Relaxed structures from a DFT study of these cases:
- an O vacancy with added 2 F near the interface of amorphous Al2O3 on bixbyite In2O3(001)
- an O vacancy near the interface of amorphous Al2O3 on bixbyite In2O3(001)

They can include metastable forms and reference structures, such as a clean host or a free molecule. Learned potentials proposed many of the starting structures, and made any amorphous part.

A periodic cell (Al44F2In48O137, charge +2), relaxed in r2SCAN:
231
Lattice="10.1571 0 0 0 10.1571 0 0 0 26.5713" pbc="T T T"
O 6.741 4.153 0.027
O 8.816 6.331 0
O 2.22 4.515 0.096
O 3.939 9.343 0.277
In 0.284 4.926 0.994
In 2.658 7.724 0.972
In 0.263 9.805 1.061
In 8.021 2.725 1.175
In 2.797 2.774 1.173
In 5.371 5.421 1.236
In 7.708 7.74 1.231
In 5.268 0.497 1.297
O 9.371 1.242 2.046
O 1.276 6.413 2.099
O 6.356 9.078 2.093
O 4.309 3.976 2.179
O 4.049 6.766 2.315
O 1.778 9.145 2.4
O 3.696 1.306 2.536
O 6.559 1.734 2.54
O 8.873 4.162 2.463
O 6.83 6.3 2.484
O 9.16 8.672 2.474
O 1.449 3.639 2.569
In 7.888 0.143 3.322
In 2.733 5.221 3.328
In 10.072 2.702 3.694
In 0.562 7.745 3.662
In 5.559 7.742 3.679
In 4.982 2.645 3.765
In 2.701 0.15 4.016
In 7.852 5.194 4.046
O 9.175 6.785 4.744
O 8.812 1.29 4.834
O 1.414 1.722 4.817
O 6.515 3.635 4.802
O 4.042 8.713 4.771
O 6.841 9.186 4.76
O 3.724 4.109 4.869
O 1.792 6.353 4.859
O 9.274 4.027 5.248
O 6.381 6.4 5.174
O 1.294 9.119 5.21
O 4.148 1.318 5.268
In 7.863 7.771 6.128
In 0.183 0.509 6.243
In 2.747 2.708 6.246
In 5.289 4.883 6.224
In 0.213 5.578 6.235
In 2.706 7.792 6.249
In 5.284 9.953 6.199
In 7.836 2.683 6.253
O 4.137 6.416 7.143
O 6.373 1.343 7.182
O 1.334 4.057 7.207
O 9.219 9.129 7.168
O 6.476 8.645 7.394
O 6.857 4.136 7.539
O 8.791 6.355 7.521
O 1.756 1.297 7.561
O 9.158 1.728 7.64
O 1.38 6.829 7.642
O 3.69 9.191 7.647
O 4.083 3.678 7.668
In 7.697 0.134 8.442
In 2.738 5.273 8.449
In 5.006 7.74 8.637
In 0.522 2.735 8.765
In 5.635 2.743 8.792
In 9.97 7.808 8.756
In 2.668 0.21 9.112
In 7.819 5.274 9.091
F 5.774 9.493 9.598
O 6.471 6.814 9.814
O 6.966 1.492 9.935
O 4.065 1.716 9.923
O 9.177 3.733 9.869
O 3.672 6.553 9.933
O 1.35 8.787 9.878
O 8.749 9.243 9.933
O 1.781 4.174 9.997
O 1.269 1.403 10.347
O 6.381 4.138 10.314
O 9.231 6.489 10.332
F 3.705 9.415 10.848
In 5.337 0.641 11.297
In 7.841 2.817 11.318
In 0.166 4.915 11.31
In 5.259 5.666 11.292
In 7.704 7.856 11.267
In 0.107 10.048 11.318
In 2.71 2.699 11.365
In 2.529 7.745 11.35
O 4.142 4.09 12.182
O 6.261 9.194 12.27
O 9.211 1.428 12.411
O 1.186 6.436 12.414
O 6.793 6.431 12.611
O 9.057 8.811 12.65
O 6.462 1.89 12.651
O 8.79 4.196 12.67
O 3.992 6.913 12.681
O 1.604 9.204 12.698
O 1.387 3.681 12.776
O 3.622 1.382 12.88
In 2.739 5.298 13.432
In 7.679 0.182 13.457
In 4.93 2.799 13.849
In 0.342 7.794 13.842
In 5.482 7.822 13.923
In 10.008 2.782 13.953
In 7.866 5.369 14.17
In 2.533 0.117 14.261
O 3.939 4.394 14.871
O 8.899 7.023 14.935
O 6.942 9.026 14.902
O 4.12 9.119 15.015
O 1.062 1.452 15.125
O 6.714 3.632 15.057
O 8.673 1.167 15.224
O 5.79 1.32 15.197
O 6.116 6.239 15.264
O 2.092 6.317 15.274
O 9.342 4.201 15.385
O 1.088 8.944 15.481
Al 7.25 2.068 15.782
Al 7.933 8.113 15.961
Al 4.747 0.237 16.072
Al 10.108 0.207 16.123
Al 5.929 4.777 16.185
Al 3.067 5.013 16.321
O 3.343 1.262 16.351
O 1.627 3.934 16.468
Al 1.68 7.395 16.667
Al 1.882 2.137 16.771
Al 0.066 4.824 16.762
O 9.082 9.086 16.944
O 4.607 4.138 17.181
O 0.151 6.546 17.276
O 7.394 4.91 17.354
O 6.98 7.663 17.374
O 5.595 10.005 17.541
O 0.575 1.125 17.565
O 7.301 2.124 17.553
O 3.001 6.282 17.62
O 1.396 8.581 18.029
Al 9.799 8.114 18.343
Al 7.968 3.553 18.393
O 9.745 3.992 18.374
Al 7.383 6.321 18.381
O 2.381 2.812 18.548
Al 5.813 8.46 18.489
Al 4.103 3.229 18.581
Al 6.522 0.877 18.688
O 4.144 8.232 19.006
Al 0.692 0.705 19.287
Al 3.76 6.418 19.299
O 5.886 6.506 19.269
Al 2.525 8.751 19.336
O 4.996 1.863 19.4
O 8.696 6.931 19.446
Al 1.033 3.582 19.456
O 6.789 9.437 19.585
O 9.697 9.504 19.646
O 6.88 3.967 19.714
O 4.147 4.578 19.716
O 2.39 0.284 19.801
O 7.689 1.462 20.027
O 0.24 2.172 20.23
O 2.151 7.248 20.176
O 1.738 4.696 20.639
Al 5.828 5.274 20.608
Al 8.187 9.855 20.649
Al 3.885 1.008 20.749
Al 6.434 2.556 20.854
O 4.316 6.307 21.233
Al 8.406 6.776 21.237
O 3.045 2.417 21.548
Al 3.545 4.223 21.465
Al 1.469 6.272 21.475
Al 9.228 2.275 21.606
O 5.516 1.178 21.699
O 5.365 3.895 21.781
O 7.103 5.743 21.817
O 7.843 8.384 21.799
O 3.688 9.466 21.776
O 7.724 3.018 22.029
O 9.893 6.118 21.977
O 9.075 0.546 22.057
Al 3.906 7.713 22.174
O 0.099 3.359 22.653
O 2.279 7.281 22.777
Al 1.817 2.79 22.88
O 1.43 0.907 22.961
Al 6.772 4.149 23.038
O 2.7 4.496 23.029
Al 2.891 10.133 23.186
Al 6.963 8.303 23.344
Al 10.095 0.043 23.395
Al 5.7 1.122 23.421
Al 9.772 4.95 23.396
O 5.212 7.787 23.478
O 0.021 8.529 23.951
O 6.881 9.999 24.013
O 4.1 0.855 24.124
O 6.238 2.646 24.091
O 8.158 4.721 24.136
O 5.462 5.154 24.301
O 0.767 5.777 24.518
O 7.823 7.284 24.484
Al 1.672 7.615 24.492
O 2.516 9.228 24.609
O 1.747 2.97 24.661
O 9.485 1.021 24.811
Al 2.385 4.766 24.873
Al 4.838 6.778 24.906
O 4.554 4.351 25.2
O 3.133 6.645 25.285
Al 7.9 0.393 25.381
Al 9.367 7.76 25.398
Al 7.458 5.676 25.493
Al 0.519 2.154 25.583
Al 3.249 0.369 25.724
Al 5.69 2.886 25.735
O 6.008 6.738 26.266
O 0.868 8.007 26.284
O 8.554 9.17 26.321
O 6.89 1.426 26.379
O 1.645 1.064 26.534
O 4.31 1.91 26.453
O 9.693 3.239 26.513

A periodic cell (Al44F2In48O137), relaxed in r2SCAN:
231
Lattice="10.1571 0 0 0 10.1571 0 0 0 26.5713" pbc="T T T"
O 6.56 4.001 0.132
O 1.959 4.52 0.194
O 3.874 9.406 0.327
In 2.656 7.707 0.913
In 0.095 4.933 1.019
In 7.883 2.656 1.137
In 7.591 7.702 1.135
In 0.211 9.783 1.063
In 5.273 0.519 1.247
In 2.713 2.79 1.176
In 5.301 5.381 1.179
O 9.314 1.198 2.095
O 1.191 6.397 2.121
O 6.305 9.053 2.128
O 4.202 3.992 2.225
O 3.993 6.75 2.301
O 1.722 9.117 2.403
O 3.652 1.307 2.526
O 8.765 4.111 2.475
O 6.762 6.279 2.5
O 9.068 8.613 2.458
O 6.5 1.692 2.623
O 1.384 3.599 2.643
In 7.826 0.082 3.312
In 2.656 5.208 3.291
In 0.486 7.723 3.63
In 5.516 7.703 3.648
In 4.913 2.637 3.742
In 9.988 2.651 3.659
In 2.663 0.124 3.966
In 7.792 5.19 4.035
O 4.014 8.689 4.744
O 1.354 1.682 4.815
O 6.449 3.632 4.811
O 9.116 6.772 4.782
O 6.799 9.148 4.839
O 8.744 1.24 4.857
O 3.661 4.104 4.9
O 1.735 6.32 4.867
O 6.33 6.399 5.236
O 1.256 9.084 5.192
O 4.099 1.3 5.271
O 9.216 4 5.252
In 0.153 0.476 6.196
In 2.69 2.689 6.21
In 7.786 2.662 6.219
In 5.239 4.832 6.219
In 0.166 5.555 6.211
In 2.671 7.753 6.187
In 7.791 7.751 6.186
In 5.247 9.938 6.185
O 4.087 6.363 7.142
O 6.348 1.323 7.184
O 1.285 4.037 7.212
O 9.213 9.096 7.167
O 1.717 1.272 7.548
O 8.764 6.341 7.544
O 3.665 9.153 7.542
O 9.128 1.71 7.636
O 6.81 4.089 7.552
O 1.365 6.803 7.642
O 6.449 8.72 7.594
O 4.03 3.614 7.705
In 7.778 0.145 8.411
In 2.695 5.231 8.457
In 4.945 7.648 8.612
In 0.501 2.7 8.759
In 5.587 2.659 8.792
In 10.016 7.779 8.759
In 2.672 0.171 9.039
In 7.798 5.22 9.075
O 6.458 6.789 9.806
O 6.822 1.279 9.948
O 9.134 3.663 9.877
O 1.485 8.759 9.914
O 8.825 9.204 9.905
O 4.022 1.607 9.981
O 1.733 4.125 9.995
O 3.664 6.461 9.955
F 4.352 9.126 10.08
O 1.26 1.359 10.327
O 6.374 4.047 10.296
O 9.242 6.431 10.306
In 7.8 2.72 11.295
In 0.147 4.883 11.324
In 5.27 5.597 11.289
In 7.781 7.772 11.261
In 0.134 10.003 11.318
In 5.229 0.567 11.433
In 2.67 2.677 11.367
In 2.703 7.819 11.421
O 6.466 9.194 12.102
O 4.137 4.035 12.152
O 9.209 1.393 12.375
O 1.235 6.433 12.364
F 4.013 9.252 12.48
O 6.807 6.392 12.596
O 9.107 8.739 12.644
O 6.434 1.852 12.668
O 8.749 4.136 12.66
O 4.04 6.755 12.712
O 1.554 9.2 12.703
O 1.337 3.664 12.765
O 3.535 1.497 12.96
In 7.737 0.132 13.415
In 2.711 5.24 13.415
In 0.387 7.733 13.847
In 4.931 2.806 13.885
In 5.444 7.816 13.91
In 9.992 2.746 13.964
In 2.583 0.061 14.242
In 7.864 5.344 14.166
O 6.948 8.985 14.835
O 3.898 4.359 14.858
O 8.908 6.999 14.923
O 1.085 1.434 15.118
O 6.723 3.607 15.088
O 8.68 1.154 15.195
O 5.777 1.288 15.207
O 2.095 6.319 15.248
O 4.111 9.059 15.153
O 6.114 6.205 15.255
O 9.365 4.205 15.374
O 1.116 8.93 15.464
Al 7.244 2.023 15.788
Al 7.951 8.11 15.931
Al 4.734 0.233 16.127
Al 10.154 0.199 16.111
Al 5.989 4.774 16.236
Al 3.086 5.007 16.315
O 3.357 1.276 16.399
O 1.638 3.938 16.457
Al 1.721 7.397 16.659
Al 1.894 2.148 16.782
Al 0.083 4.83 16.763
O 9.105 9.089 16.906
O 4.633 4.131 17.176
O 0.184 6.556 17.256
O 7.017 7.659 17.349
O 7.452 4.911 17.369
O 5.651 10.008 17.545
O 0.59 1.13 17.56
O 7.336 2.112 17.554
O 3.032 6.283 17.599
O 1.429 8.6 18.005
Al 9.833 8.14 18.329
Al 8.01 3.534 18.41
O 9.781 4.007 18.381
Al 7.446 6.338 18.383
O 2.397 2.842 18.548
Al 5.856 8.453 18.486
Al 4.128 3.232 18.598
Al 6.537 0.885 18.72
O 4.177 8.241 18.964
O 5.931 6.512 19.236
Al 0.715 0.724 19.293
Al 3.79 6.43 19.304
Al 2.566 8.774 19.314
O 4.999 1.842 19.394
O 8.758 6.977 19.421
Al 1.073 3.608 19.49
O 6.821 9.433 19.586
O 9.718 9.525 19.627
O 6.901 3.935 19.704
O 4.189 4.591 19.717
O 2.412 0.297 19.796
O 7.697 1.464 20.042
O 2.181 7.263 20.12
O 0.253 2.192 20.215
Al 5.889 5.29 20.602
O 1.804 4.729 20.651
Al 8.211 9.87 20.668
Al 3.928 1.018 20.778
Al 6.485 2.577 20.915
O 4.371 6.356 21.203
Al 8.492 6.829 21.231
O 3.086 2.435 21.54
Al 3.614 4.228 21.5
Al 1.545 6.324 21.454
Al 9.301 2.291 21.648
O 5.547 1.216 21.738
O 7.246 5.725 21.689
O 5.432 3.935 21.784
O 7.85 8.407 21.801
O 3.729 9.486 21.772
O 9.988 6.176 21.95
O 9.141 0.551 22.045
O 7.776 2.995 22.086
Al 3.996 7.729 22.223
O 0.211 3.395 22.591
O 2.351 7.306 22.755
Al 1.896 2.805 22.93
O 1.467 0.934 22.95
Al 6.899 4.231 23.079
O 2.806 4.467 23.088
Al 2.919 10.142 23.191
Al 10.143 0.046 23.405
Al 9.937 4.984 23.367
Al 6.921 8.301 23.355
Al 5.711 1.177 23.483
O 5.202 7.757 23.53
O 0.101 8.535 23.932
O 6.882 10.018 23.996
O 4.088 0.902 24.123
O 8.41 4.688 24.125
O 6.155 2.723 24.162
O 6.095 5.389 24.153
O 7.939 7.369 24.423
O 0.87 5.838 24.497
Al 1.74 7.634 24.483
O 2.504 9.284 24.619
O 1.703 2.995 24.703
O 9.478 1.007 24.796
Al 4.846 6.367 24.908
Al 2.42 4.776 25.029
Al 7.482 5.783 25.247
Al 7.91 0.324 25.391
O 3.138 6.766 25.35
Al 9.442 7.753 25.385
Al 0.46 2.171 25.612
Al 5.329 3.217 25.633
O 4.214 4.595 25.571
Al 3.217 0.411 25.742
O 6.051 6.738 26.283
O 0.878 8.027 26.299
O 8.604 9.117 26.313
O 4.235 1.949 26.436
O 6.925 1.159 26.52
O 8.799 6.312 26.516
O 1.584 1.077 26.558
O 9.587 3.173 26.563

A periodic cell (Al44F2In48O137), relaxed in r2SCAN:
231
Lattice="10.1571 0 0 0 10.1571 0 0 0 26.5713" pbc="T T T"
O 6.498 4.05 0.109
O 1.966 4.522 0.248
O 3.889 9.47 0.325
In 2.686 7.767 0.945
In 7.885 2.701 1.103
In 0.094 4.965 1.07
In 7.602 7.764 1.138
In 0.22 9.832 1.054
In 5.297 0.574 1.228
In 2.715 2.795 1.212
In 5.355 5.449 1.26
O 9.323 1.242 2.065
O 1.213 6.437 2.131
O 6.307 9.102 2.129
O 4.207 4.043 2.213
O 4.012 6.803 2.349
O 1.73 9.164 2.396
O 3.663 1.337 2.496
O 8.754 4.138 2.465
O 6.798 6.352 2.522
O 9.08 8.661 2.457
O 6.519 1.745 2.597
O 1.381 3.639 2.655
In 7.827 0.123 3.316
In 2.666 5.233 3.321
In 0.481 7.755 3.637
In 4.931 2.675 3.728
In 10.01 2.663 3.659
In 5.521 7.776 3.689
In 2.68 0.151 3.966
In 7.802 5.231 4.042
O 8.783 1.269 4.828
O 1.384 1.696 4.819
O 6.464 3.682 4.793
O 9.111 6.808 4.799
O 4.005 8.726 4.807
O 6.794 9.194 4.849
O 3.663 4.1 4.903
O 1.717 6.331 4.874
O 4.133 1.315 5.178
O 9.232 4.031 5.229
O 6.326 6.434 5.237
O 1.247 9.096 5.187
In 0.148 0.489 6.191
In 7.829 2.709 6.199
In 5.234 4.86 6.212
In 0.152 5.565 6.223
In 2.641 7.742 6.202
In 7.754 7.787 6.194
In 2.749 2.636 6.264
In 5.207 10.003 6.258
O 6.534 1.327 7.08
O 4.076 6.367 7.131
O 1.279 4.023 7.199
O 9.192 9.107 7.173
O 6.793 4.095 7.548
O 1.632 1.26 7.555
O 9.14 1.742 7.641
O 8.71 6.356 7.551
O 6.389 8.75 7.623
O 4.026 3.715 7.711
O 1.308 6.78 7.658
O 3.537 8.97 7.678
F 4.204 1.158 7.76
In 7.787 0.177 8.384
In 2.664 5.224 8.427
In 4.888 7.648 8.631
In 5.539 2.621 8.723
In 0.49 2.711 8.752
In 9.954 7.782 8.754
In 2.682 0.223 9.036
In 7.748 5.226 9.074
O 6.4 6.819 9.837
O 6.771 1.272 9.941
O 9.102 3.67 9.87
O 1.378 8.775 9.898
O 8.74 9.218 9.932
O 1.704 4.138 10.01
O 3.624 6.419 9.954
O 3.993 1.688 10.138
O 1.242 1.371 10.344
O 6.335 4.05 10.291
O 9.18 6.444 10.33
F 4.142 9.119 10.398
In 7.771 2.725 11.267
In 0.109 4.873 11.302
In 5.236 5.594 11.281
In 2.582 7.737 11.308
In 7.717 7.806 11.266
In 0.128 10.008 11.302
In 5.23 0.638 11.439
In 2.641 2.682 11.403
O 4.121 4.051 12.207
O 6.259 9.169 12.222
O 9.177 1.378 12.374
O 1.188 6.414 12.367
O 8.727 4.128 12.644
O 6.777 6.396 12.605
O 9.088 8.774 12.638
O 6.458 1.867 12.702
O 3.996 6.895 12.669
O 1.687 9.179 12.666
O 1.331 3.658 12.781
O 3.621 1.316 12.935
In 7.692 0.135 13.444
In 2.714 5.276 13.406
In 0.376 7.748 13.824
In 9.962 2.735 13.936
In 4.91 2.763 13.916
In 5.491 7.756 13.935
In 7.847 5.323 14.153
In 2.547 0.057 14.315
O 3.8 4.273 14.84
O 8.895 6.993 14.883
O 6.969 8.966 14.88
O 4.146 9.03 15.028
O 1.045 1.421 15.095
O 6.698 3.583 15.11
O 8.665 1.136 15.212
O 5.782 1.244 15.233
O 9.319 4.18 15.343
O 6.086 6.154 15.255
O 2.113 6.306 15.251
O 1.086 8.917 15.457
Al 7.234 2.007 15.801
Al 7.982 8.085 15.963
Al 4.761 0.134 16.113
Al 10.12 0.189 16.111
O 3.323 1.159 16.287
Al 6.02 4.76 16.28
Al 3.038 4.941 16.306
O 1.582 3.881 16.424
Al 1.901 2.1 16.739
Al 0.035 4.786 16.731
Al 1.663 7.317 16.68
O 9.119 9.074 16.936
O 4.622 4.104 17.136
O 0.101 6.519 17.206
O 7.461 4.884 17.402
O 7.049 7.603 17.366
O 0.614 1.091 17.546
O 7.297 2.062 17.564
O 2.84 6.136 17.647
O 5.571 9.891 17.598
O 1.456 8.517 18.032
O 9.755 3.945 18.326
Al 7.993 3.474 18.423
Al 7.588 6.326 18.414
Al 9.858 8.144 18.374
O 2.441 2.788 18.472
Al 4.164 3.202 18.571
Al 5.844 8.295 18.592
Al 6.508 0.811 18.725
O 4.132 7.999 18.99
Al 0.751 0.711 19.284
O 5.005 1.812 19.379
Al 1.087 3.598 19.362
Al 3.348 6.224 19.408
O 6.201 6.595 19.406
Al 2.592 8.723 19.365
O 8.897 6.959 19.458
O 6.814 9.403 19.611
O 9.736 9.54 19.619
O 6.921 3.911 19.724
O 4.278 4.568 19.666
O 2.452 0.278 19.768
O 7.713 1.447 20.039
O 0.298 2.199 20.176
O 1.872 4.887 20.261
O 2.094 7.33 20.306
Al 5.939 5.317 20.602
Al 8.231 9.836 20.67
Al 3.935 1.018 20.775
Al 6.492 2.569 20.92
O 4.286 6.269 21.22
Al 8.567 6.787 21.264
Al 3.695 4.248 21.432
O 3.104 2.485 21.511
Al 9.269 2.272 21.573
Al 1.657 6.173 21.648
O 5.541 1.226 21.733
O 7.308 5.68 21.737
O 5.45 3.948 21.793
O 7.899 8.374 21.805
O 3.74 9.499 21.766
O 9.17 0.541 22.02
O 10.049 6.119 22.008
O 7.764 2.955 22.103
Al 3.992 7.726 22.2
O 0.154 3.395 22.508
O 2.5 4.683 22.703
Al 1.833 2.859 22.815
O 1.494 0.975 22.93
O 2.401 7.359 22.864
Al 6.94 4.24 23.088
Al 2.936 10.156 23.196
Al 6.948 8.294 23.349
Al 0.011 0.078 23.398
Al 9.954 4.957 23.409
Al 5.739 1.19 23.479
O 5.222 7.747 23.491
O 0.11 8.573 23.949
O 6.91 10.025 23.977
O 4.115 0.921 24.112
O 6.171 2.737 24.157
O 8.431 4.669 24.173
O 6.126 5.4 24.166
O 7.952 7.37 24.438
Al 1.757 7.713 24.544
O 1.674 3.146 24.594
O 0.857 5.877 24.559
O 2.492 9.362 24.651
O 9.503 1.06 24.776
Al 4.835 6.368 24.89
Al 2.336 4.872 25.133
O 4.117 4.595 25.295
Al 7.488 5.788 25.274
Al 7.937 0.358 25.37
O 3.141 6.821 25.444
Al 9.45 7.771 25.392
Al 0.481 2.254 25.569
Al 5.282 3.285 25.57
Al 3.239 0.479 25.742
O 6.022 6.746 26.288
O 0.883 8.073 26.318
O 8.615 9.151 26.3
O 4.236 2.018 26.412
O 1.606 1.173 26.517
O 6.952 1.187 26.501
O 9.601 3.235 26.542
O 8.795 6.343 26.544

A periodic cell (Al44F2In48O137), relaxed in r2SCAN:
231
Lattice="10.1571 0 0 0 10.1571 0 0 0 26.5713" pbc="T T T"
O 6.488 4.029 0.113
O 1.958 4.508 0.253
O 3.869 9.47 0.341
In 2.68 7.761 0.94
In 7.874 2.691 1.1
In 0.086 4.957 1.069
In 7.603 7.746 1.13
In 0.216 9.822 1.053
In 5.287 0.567 1.234
In 2.702 2.786 1.23
In 5.343 5.429 1.249
O 9.319 1.238 2.076
O 1.209 6.43 2.128
O 6.301 9.085 2.094
O 4.199 4.03 2.227
O 4.006 6.791 2.335
O 1.725 9.164 2.41
O 3.657 1.329 2.544
O 8.742 4.121 2.469
O 6.798 6.326 2.503
O 9.083 8.651 2.45
O 6.5 1.74 2.602
O 1.369 3.63 2.676
In 7.83 0.122 3.286
In 2.657 5.239 3.316
In 0.496 7.757 3.635
In 9.975 2.664 3.678
In 5.517 7.755 3.652
In 4.912 2.66 3.755
In 2.654 0.152 3.995
In 7.783 5.193 4.041
O 1.343 1.698 4.836
O 6.444 3.638 4.827
O 9.127 6.777 4.756
O 3.998 8.714 4.785
O 6.796 9.185 4.773
O 8.736 1.26 4.855
O 3.655 4.118 4.901
O 1.737 6.354 4.881
O 6.322 6.404 5.192
O 1.244 9.107 5.217
O 4.091 1.318 5.284
O 9.204 4.016 5.256
In 7.808 7.765 6.117
In 0.127 0.495 6.23
In 2.685 2.702 6.229
In 7.777 2.669 6.242
In 5.229 4.875 6.219
In 0.163 5.569 6.214
In 2.655 7.784 6.236
In 5.24 9.947 6.181
O 6.319 1.33 7.198
O 1.273 4.048 7.212
O 4.087 6.407 7.155
O 9.171 9.116 7.179
O 6.432 8.644 7.405
O 8.744 6.345 7.528
O 1.704 1.288 7.573
O 6.802 4.12 7.551
O 9.101 1.714 7.65
O 4.025 3.664 7.687
O 1.335 6.818 7.652
O 3.647 9.175 7.661
In 7.654 0.119 8.438
In 2.686 5.26 8.44
In 4.965 7.725 8.631
In 9.925 7.791 8.749
In 0.477 2.716 8.756
In 5.586 2.726 8.788
In 2.622 0.192 9.107
In 7.779 5.253 9.084
F 5.753 9.448 9.636
O 6.428 6.791 9.817
O 6.915 1.467 9.947
O 4.029 1.687 9.927
O 9.136 3.71 9.869
O 3.632 6.533 9.937
O 1.306 8.765 9.889
O 8.708 9.229 9.939
O 1.742 4.155 9.997
O 6.348 4.115 10.319
O 9.189 6.47 10.338
O 1.231 1.383 10.355
F 3.667 9.392 10.848
In 5.299 0.617 11.311
In 7.799 2.79 11.317
In 0.128 4.891 11.301
In 5.22 5.64 11.285
In 7.664 7.84 11.263
In 0.076 10.024 11.32
In 2.682 2.674 11.36
In 2.498 7.719 11.351
O 4.117 4.057 12.168
O 6.229 9.17 12.291
O 9.171 1.399 12.412
O 1.152 6.408 12.416
O 6.761 6.408 12.612
O 9.029 8.788 12.649
O 6.434 1.866 12.672
O 8.749 4.168 12.66
O 3.965 6.879 12.682
O 1.583 9.179 12.702
O 1.341 3.647 12.751
O 3.61 1.338 12.872
In 2.706 5.257 13.415
In 7.648 0.151 13.474
In 0.32 7.776 13.84
In 4.903 2.745 13.886
In 9.985 2.746 13.946
In 5.473 7.769 13.936
In 7.833 5.336 14.161
In 2.544 0.071 14.274
O 3.796 4.241 14.835
O 8.869 7 14.91
O 6.939 8.978 14.923
O 4.124 9.047 15.017
O 1.052 1.415 15.099
O 6.702 3.585 15.105
O 8.668 1.136 15.231
O 5.791 1.246 15.221
O 9.324 4.188 15.346
O 6.063 6.155 15.259
O 2.134 6.29 15.268
O 1.087 8.908 15.476
Al 7.237 2.014 15.805
Al 7.962 8.098 15.984
Al 4.763 0.138 16.103
Al 10.124 0.182 16.119
O 3.338 1.176 16.285
Al 6.014 4.755 16.275
Al 3.043 4.937 16.306
O 1.585 3.876 16.432
Al 1.907 2.095 16.74
Al 0.042 4.787 16.736
Al 1.67 7.321 16.677
O 9.115 9.073 16.952
O 4.621 4.101 17.137
O 0.109 6.518 17.213
O 7.453 4.882 17.405
O 7.036 7.599 17.381
O 0.619 1.086 17.55
O 7.29 2.065 17.57
O 5.562 9.893 17.599
O 2.846 6.13 17.658
O 1.457 8.513 18.041
O 9.754 3.944 18.332
Al 7.991 3.475 18.425
Al 7.575 6.32 18.422
Al 9.86 8.13 18.375
O 2.442 2.781 18.482
Al 4.162 3.199 18.57
Al 5.838 8.297 18.597
Al 6.505 0.809 18.725
O 4.131 8.001 19.005
Al 0.749 0.703 19.285
O 5.007 1.813 19.389
Al 1.086 3.588 19.368
Al 3.364 6.227 19.409
O 6.192 6.591 19.419
Al 2.586 8.716 19.375
O 8.892 6.948 19.462
O 6.808 9.403 19.615
O 9.736 9.53 19.627
O 6.922 3.908 19.73
O 4.277 4.563 19.669
O 2.45 0.271 19.779
O 7.713 1.442 20.044
O 0.295 2.19 20.18
O 1.873 4.862 20.29
O 2.093 7.315 20.31
Al 5.934 5.307 20.609
Al 8.229 9.829 20.67
Al 3.93 1.013 20.778
Al 6.483 2.56 20.92
O 4.281 6.26 21.228
Al 8.561 6.777 21.265
Al 3.68 4.242 21.432
O 3.098 2.475 21.52
Al 9.259 2.263 21.57
O 5.535 1.215 21.738
O 7.303 5.671 21.745
Al 1.653 6.162 21.651
O 5.441 3.938 21.796
O 7.894 8.365 21.806
O 3.736 9.491 21.776
O 9.163 0.533 22.026
O 10.044 6.11 22.012
O 7.754 2.944 22.108
Al 3.986 7.718 22.203
O 0.146 3.383 22.515
O 2.5 4.672 22.726
Al 1.827 2.849 22.82
O 1.489 0.965 22.938
O 2.395 7.35 22.869
Al 6.931 4.229 23.087
Al 2.932 10.15 23.202
Al 6.942 8.285 23.348
Al 0.005 0.07 23.4
Al 9.946 4.947 23.409
Al 5.732 1.179 23.481
O 5.217 7.737 23.496
O 0.107 8.564 23.951
O 6.902 10.014 23.981
O 4.109 0.915 24.124
O 6.163 2.724 24.164
O 8.424 4.658 24.175
O 6.117 5.386 24.167
O 7.947 7.361 24.438
Al 1.754 7.704 24.544
O 1.668 3.131 24.602
O 0.848 5.867 24.566
O 2.487 9.354 24.658
O 9.497 1.049 24.783
Al 4.83 6.359 24.889
Al 2.329 4.857 25.132
O 4.111 4.585 25.313
Al 7.482 5.78 25.267
Al 7.93 0.345 25.372
O 3.136 6.813 25.447
Al 9.448 7.759 25.389
Al 0.473 2.244 25.573
Al 5.272 3.271 25.573
Al 3.228 0.473 25.748
O 6.019 6.732 26.285
O 0.878 8.066 26.322
O 8.614 9.139 26.299
O 4.224 2.008 26.431
O 1.596 1.166 26.531
O 6.947 1.172 26.508
O 9.593 3.225 26.548
O 8.794 6.329 26.54
